Relaxed surfaces of Ca7Nb2O12 (R32)

Miller indices refer to the conventional cell with roughly a = 9.4 Å, c = 11.0 Å. A slab's termination, or an adsorbate's site, needn't be the most stable one. Unless it was free, the lattice is the bulk crystal's, which may come from another functional.

A (11-20) slab (21 Ca, 6 Nb and 36 O atoms), relaxed in r2SCAN with the first 21 atoms held:
63
Lattice="6.5702 0 0 -0.4166 9.1336 0 0 0 27.7631" pbc="T T F"
Ca 5.415 2.992 12.229
Ca 0.739 6.142 12.229
O 1.141 1.201 12.256
O 5.012 7.933 12.256
Ca 3.285 0 12.393
O 1.067 3.911 12.753
O 5.086 5.223 12.753
O 3.477 2.287 13.282
O 2.677 6.846 13.282
Ca 0 0 13.857
Nb 1.663 2.468 13.857
Nb 4.491 6.666 13.857
O 6.22 2.206 14.418
O -0.066 6.928 14.418
O 1.948 0.657 14.895
O 4.206 8.476 14.895
Ca -0.208 4.567 15.311
Ca 4.225 1.58 15.489
O 1.892 3.355 15.534
O 4.261 5.778 15.534
Ca 1.928 7.554 15.489
O 5.183 3.337 7.663
O 0.971 5.797 7.663
Ca 0.782 1.589 7.785
Ca 5.372 7.545 7.785
Ca 3.077 4.567 8.118
O 5.295 0.539 8.159
O 0.858 8.595 8.159
O 2.736 2.358 8.541
O 3.418 6.776 8.541
Nb 4.595 2.069 9.035
Nb 1.559 7.065 9.035
Ca -0.208 4.567 9.165
O 0.088 2.334 9.764
O 6.065 6.799 9.764
O 4.346 3.943 10.143
O 1.808 5.191 10.143
Ca 0 0 10.606
O 4.36 1.285 10.794
Ca 2.156 2.962 10.832
Ca 3.998 6.172 10.832
O 1.794 7.849 10.794
Ca 0.943 1.604 16.902
Ca 5.21 7.53 16.902
O 5.319 3.356 16.985
O 0.835 5.778 16.985
Ca 3.077 4.567 17.081
O 5.353 0.649 17.481
O 0.8 8.485 17.481
O 2.943 2.258 17.94
O 3.211 6.875 17.94
Nb 4.751 2.09 18.604
Nb 1.403 7.044 18.604
Ca -0.208 4.567 18.651
O 0.277 2.301 19.153
O 5.877 6.833 19.153
O 4.358 3.96 19.54
O 1.795 5.173 19.54
Ca 0 0 19.7
Ca 2.264 3.009 19.977
Ca 3.889 6.125 19.977
O 4.551 1.113 20.153
O 1.602 8.021 20.153

A (10-11) slab (28 Ca, 8 Nb and 48 O atoms), relaxed in r2SCAN with the first 36 atoms held:
84
Lattice="9.1431 0 0 0 9.4378 0 0 0 28.1467" pbc="T T F"
Ca 1.386 1.632 11.803
Ca 5.957 6.351 11.803
O 5.578 1.678 12.03
O 1.007 6.396 12.03
O 8.276 1.038 12.098
O 3.704 5.757 12.098
Nb 6.454 0 12.3
Nb 1.883 4.719 12.3
O 0.414 3.616 12.829
O 4.986 8.334 12.829
O 3.124 3.119 12.879
O 7.696 7.838 12.879
Ca 7.313 3.091 13.056
Ca 2.742 7.81 13.056
O 1.92 0.562 13.824
O 6.492 5.281 13.824
Ca 8.844 0 14.073
Ca 4.272 1.454 14.073
Ca 4.272 4.719 14.073
Ca 8.844 6.173 14.073
O 6.624 0.562 14.323
O 2.053 5.281 14.323
Ca 1.231 3.091 15.091
Ca 5.803 7.81 15.091
O 5.42 3.119 15.268
O 8.13 3.616 15.318
O 0.848 7.838 15.268
O 3.559 8.334 15.318
Nb 2.09 0 15.847
Nb 6.662 4.719 15.847
O 0.269 1.038 16.049
O 4.84 5.757 16.049
O 2.966 1.678 16.116
O 7.538 6.396 16.116
Ca 7.159 1.632 16.344
Ca 2.587 6.351 16.344
Ca 8.806 8.004 7.55
O 2.938 3.724 7.623
O 7.059 9.216 7.604
Ca 4.222 1.976 7.81
O 3.806 9.004 8.266
O 0.61 0.547 8.58
Ca 1.254 2.901 8.647
O 8.261 3.472 8.593
Ca 5.757 7.828 8.637
O 7.727 6.355 8.846
O 1.499 7.418 8.789
Ca 2.964 5.555 8.883
O 5.755 2.942 9.037
Ca 7.445 1.293 9.131
Nb 6.913 4.605 9.285
O 5.182 5.655 9.343
Nb 2.218 9.183 9.276
O 2.851 1.595 9.75
O 2.03 4.124 10.478
O 6.681 8.707 10.521
Ca 4.275 3.139 10.815
Ca 8.926 7.66 10.779
O 7.05 4.466 11.11
O 1.866 8.878 11.102
O 2.107 4.159 17.045
O 6.066 9.185 17.037
Ca 8.841 7.858 17.332
Ca 4.19 2.941 17.367
O 6.434 3.988 17.625
O 1.942 8.843 17.668
O 1.122 6.314 18.397
O 7.934 0.936 18.804
Nb 1.755 4.464 18.871
Nb 6.203 9.324 18.861
Ca 5.671 6.012 19.016
O 7.361 7.661 19.11
Ca 1.009 0.836 19.264
O 5.389 1.637 19.301
O 2.474 2.699 19.358
Ca 7.359 3.109 19.51
Ca 2.719 7.619 19.499
O 3.363 5.266 19.567
O 4.855 8.191 19.553
O 0.166 4.286 19.881
Ca 8.894 6.695 20.336
O 6.057 4.497 20.542
O 1.035 8.443 20.524
Ca 4.31 3.285 20.597

A (01-12) slab (42 Ca, 12 Nb and 72 O atoms), relaxed in r2SCAN with the first 48 atoms held:
126
Lattice="9.4378 0 0 0 13.1403 0 0 0 28.7205" pbc="T T F"
Ca 0 0.417 12.077
Ca 3.265 0.417 12.077
Ca 1.463 3.702 12.077
Ca 0 6.987 12.077
Ca 3.265 6.987 12.077
Ca 1.463 10.272 12.077
O 5.822 1.692 12.733
O 8.399 5.039 12.734
O 5.822 8.262 12.733
O 8.399 11.609 12.734
O 3.041 2.517 13.288
O 1.6 5.846 13.278
O 3.041 9.087 13.288
O 1.6 12.416 13.278
Ca 7.805 2.761 13.657
Ca 6.347 6.04 13.652
Ca 7.805 9.332 13.657
Ca 6.347 12.61 13.652
Nb 4.719 2.288 14.176
Nb 4.719 8.858 14.176
O 8.876 0.767 14.283
O 8.876 7.337 14.283
O 4.157 0.274 14.438
O 0.574 3.51 14.364
O 5.293 4.102 14.356
O 4.157 6.844 14.438
O 0.574 10.08 14.364
O 5.293 10.672 14.356
Nb 0 5.324 14.545
Nb 0 11.894 14.545
Ca 1.628 1.572 15.068
Ca 3.087 4.85 15.064
Ca 1.628 8.142 15.068
Ca 3.087 11.421 15.064
O 6.319 1.766 15.443
O 7.76 5.095 15.432
O 6.319 8.336 15.443
O 7.76 11.665 15.432
O 3.68 2.573 15.986
O 1.103 5.92 15.988
O 3.68 9.143 15.986
O 1.103 12.49 15.988
Ca 4.719 0.625 16.644
Ca 7.984 0.625 16.644
Ca 6.182 3.91 16.644
Ca 4.719 7.195 16.644
Ca 7.984 7.195 16.644
Ca 6.182 10.48 16.644
Ca 8.096 0.125 7.902
Ca 8.081 6.569 7.899
Ca 5.931 10.018 7.859
O 0.911 1.231 8.12
O 0.843 7.742 8.113
O 3.829 11.029 8.206
O 3.481 4.728 8.324
O 7.685 8.724 8.518
O 6.451 12.002 8.569
O 7.743 2.099 8.731
O 6.332 5.741 8.783
Ca 3.163 2.655 9.222
Ca 1.767 5.914 9.241
Ca 1.713 12.5 9.192
Ca 3.126 9.201 9.447
O 0.583 3.892 9.526
Nb 9.413 8.651 9.528
O 0.657 10.405 9.452
O 4.095 0.549 9.595
Nb 0.01 2.118 9.569
Nb 4.692 5.235 9.721
O 4.065 7.218 9.749
Nb 4.701 11.856 9.792
O 8.923 13.036 9.941
O 5.218 3.399 10.022
O 8.792 6.58 9.972
O 5.418 9.942 9.991
Ca 6.278 1.499 10.487
Ca 6.287 7.858 10.508
Ca 7.573 4.632 10.608
Ca 7.658 11.171 10.6
O 1.624 1.545 10.807
O 1.544 8.171 10.824
O 3.054 11.447 10.812
O 2.971 4.972 10.913
O 8.415 8.994 11.31
O 5.807 12.401 11.315
O 8.448 2.383 11.376
O 5.735 5.782 11.435
O 3.816 5.212 17.285
O 0.706 8.257 17.255
O 3.669 11.841 17.335
O 1.092 1.986 17.367
O 7.695 2.588 17.828
O 6.384 12.648 17.796
O 7.644 9.137 17.903
O 6.408 6.253 18.042
Ca 1.78 6.355 18.216
Ca 3.194 3.049 18.331
Ca 3.141 9.692 18.303
Ca 1.656 12.852 18.256
Nb 9.38 2.683 18.695
O 0.546 10.888 18.672
O 4.209 1.02 18.799
O 0.222 4.552 18.825
O 4.018 7.548 18.75
Nb 9.382 9.172 18.772
O 5.288 10.393 18.997
O 5.418 3.853 19.122
O 8.965 0.466 19.171
Nb 4.69 5.672 19.249
Nb 4.631 12.252 19.271
Ca 7.654 11.667 19.379
Ca 6.355 1.754 19.554
Ca 6.188 8.387 19.57
O 1.173 8.113 19.816
O 2.978 5.107 19.883
O 3.006 11.838 20.001
O 1.427 2.354 20.09
Ca 7.579 5.005 20.135
O 8.213 9.24 20.438
O 8.25 2.781 20.537
O 5.998 12.768 20.509
O 5.735 6.316 20.652
Ca 1.195 4.45 20.969
Ca 0.043 1.093 21.143
O 9.087 5.84 21.551
Ca 0.03 7.881 21.644

A (11-23) slab (28 Ca, 8 Nb and 48 O atoms), relaxed in r2SCAN with the first 33 atoms held:
84
Lattice="6.5702 0 0 0.2083 14.8751 0 0 0 26.636" pbc="T T F"
Ca 6.362 3.089 11.378
O 1.74 1.899 11.685
Ca 3.077 4.482 11.827
Ca 5.415 9.613 11.827
Nb 4.699 12.829 11.927
Ca 0.947 14.538 11.928
O 6.712 12.214 12.004
Ca 2.136 11.002 12.271
O 2.885 13.32 12.275
Ca 4.017 1.05 12.38
Ca 6.362 6.196 12.38
O 1.067 8.831 12.541
O 0.933 4.243 13.012
O 6.011 1.877 13.305
O 4.414 11.284 13.331
O 4.261 5.611 13.465
O 5.221 13.962 13.624
Nb 1.454 2.331 13.727
O 3.269 2.933 13.731
O 5.086 8.429 13.79
O 1.684 0.462 14.056
Ca 6.362 12.071 14.276
O 1.74 10.881 14.582
Ca 5.207 3.72 14.725
Ca 3.077 13.464 14.725
Nb 4.491 6.935 14.825
Ca 0.739 8.645 14.826
O 6.504 6.321 14.901
Ca 1.928 5.109 15.168
O 2.677 7.427 15.172
Ca 6.154 0.303 15.278
Ca 4.017 10.032 15.278
O 0.859 2.938 15.439
O 0.384 14.581 7.166
O 4.424 2.784 7.727
O 3.149 0.248 8.085
Ca 6.331 8.215 8.126
O 5.477 5.791 8.249
O 5.229 9.999 8.21
Nb 1.794 14.125 8.2
O 1.882 12.258 8.403
Ca 5.294 0.79 8.674
O 1.901 7.731 8.822
Nb 4.919 4.03 8.919
Ca 3.199 10.4 8.955
O 0.234 3.39 9.191
Ca 1.09 5.536 9.157
Ca 6.375 11.564 9.223
Ca 2.368 2.181 9.317
O 3.069 4.55 9.411
O 0.894 0.077 9.722
Ca 4.118 6.805 9.892
O 1.152 10.111 10.187
O 4.433 2.366 10.436
O 6.175 7.761 10.458
O 4.386 11.51 10.599
Nb 1.585 8.276 10.751
O 5.238 5.007 10.921
O 3.434 8.813 10.929
O 5.211 14.344 10.945
O 1.907 6.366 11.223
O 0.882 13.254 15.986
O 4.031 0.004 16.232
O 6.047 10.82 16.223
O 4.169 5.377 16.326
Nb 1.512 11.345 16.594
O 4.917 8.058 16.672
O 3.301 12.054 16.683
O 1.892 9.524 16.941
Ca 6.241 6.099 17.284
O 5.057 2.68 17.369
O 1.471 4.77 17.453
Ca 2.694 7.47 17.477
Ca 5.364 12.767 17.509
Ca 0.677 2.606 17.598
Nb 4.331 0.853 17.837
O 6.287 0.367 17.871
Ca 3.424 3.999 17.942
Ca 6.337 9.284 18.037
Ca 1.848 14.017 18.145
O 2.69 1.791 18.292
O 0.805 11.896 18.32
O 0.757 7.51 18.517
O 4.07 14.212 18.87

A (10-10) slab (28 Ca, 8 Nb and 48 O atoms), relaxed in r2SCAN:
84
Lattice="9.4378 0 0 0 11.0131 0 0 0 26.4045" pbc="T T F"
O 3.881 3.851 7.763
O 5.884 1.599 8.047
O 5.579 9.152 7.952
O 3.409 6.946 8.055
Nb 4.855 2.92 8.939
Nb 4.604 7.919 8.992
Ca 2.053 3.681 9.107
Ca 4.78 10.941 9.055
O 3.207 1.597 9.16
Ca 1.579 0.143 9.261
Ca 7.802 5.571 9.323
Ca 7.439 9.037 9.334
O 6.271 7.021 9.424
O 3.041 9.371 9.399
Ca 7.602 1.787 9.502
O 6.567 3.792 9.484
Ca 1.819 7.363 9.578
O 0.465 2.178 10.001
O 8.997 7.519 10.062
O 8.618 10.828 10.201
O 1.069 5.317 10.414
O 3.876 3.821 10.591
O 5.44 1.532 10.748
O 5.674 9.448 10.686
O 3.937 7.232 10.827
O 1.751 10.955 11.514
Ca 9.412 3.734 11.646
O 7.805 5.379 11.566
Ca 3.271 1.826 11.669
Nb 0.007 0.753 11.756
Ca 6.065 3.655 11.764
Nb 9.349 6.751 11.839
Ca 6.094 7.317 11.772
Ca 3.342 9.226 11.796
O 7.873 2.01 11.938
Ca 3.063 5.478 11.962
Ca 6.334 0.012 12.115
O 1.572 7.624 12.141
O 0.977 2.104 12.849
O 8.213 7.643 12.994
O 4.104 0.204 13.16
O 0.518 5.383 13.23
O 5.237 5.63 13.174
O 8.823 10.809 13.244
O 3.494 3.37 13.41
O 5.696 8.909 13.555
O 6.291 3.389 14.263
Ca 1.615 11.001 14.29
Ca 7.782 5.535 14.443
O 3.154 9.003 14.467
Ca 8.061 1.787 14.608
Ca 1.375 3.697 14.632
Nb 4.63 4.262 14.566
Ca 1.346 7.358 14.64
Nb 4.726 10.26 14.648
Ca 7.99 9.187 14.736
O 3.086 5.634 14.839
Ca 4.693 7.279 14.759
O 6.47 0.058 14.89
O 8.656 3.781 15.577
O 0.955 1.566 15.718
O 0.721 9.481 15.657
O 8.595 7.192 15.813
O 5.787 5.696 15.99
O 3.9 0.185 16.203
O 4.278 3.494 16.343
O 5.184 8.835 16.403
Ca 6.537 3.65 16.827
O 1.849 7.221 16.92
Ca 2.883 9.226 16.903
O 7.76 1.642 17.006
O 1.552 3.992 16.981
Ca 2.72 1.976 17.071
Ca 3.083 5.442 17.082
Ca 6.298 10.87 17.143
O 7.926 9.416 17.245
Ca 0.061 0.072 17.349
Ca 6.772 7.332 17.297
Nb 9.323 3.094 17.412
Nb 0.136 8.094 17.465
O 8.128 4.067 18.349
O 1.165 9.414 18.357
O 0.86 1.861 18.453
O 8.6 7.162 18.641
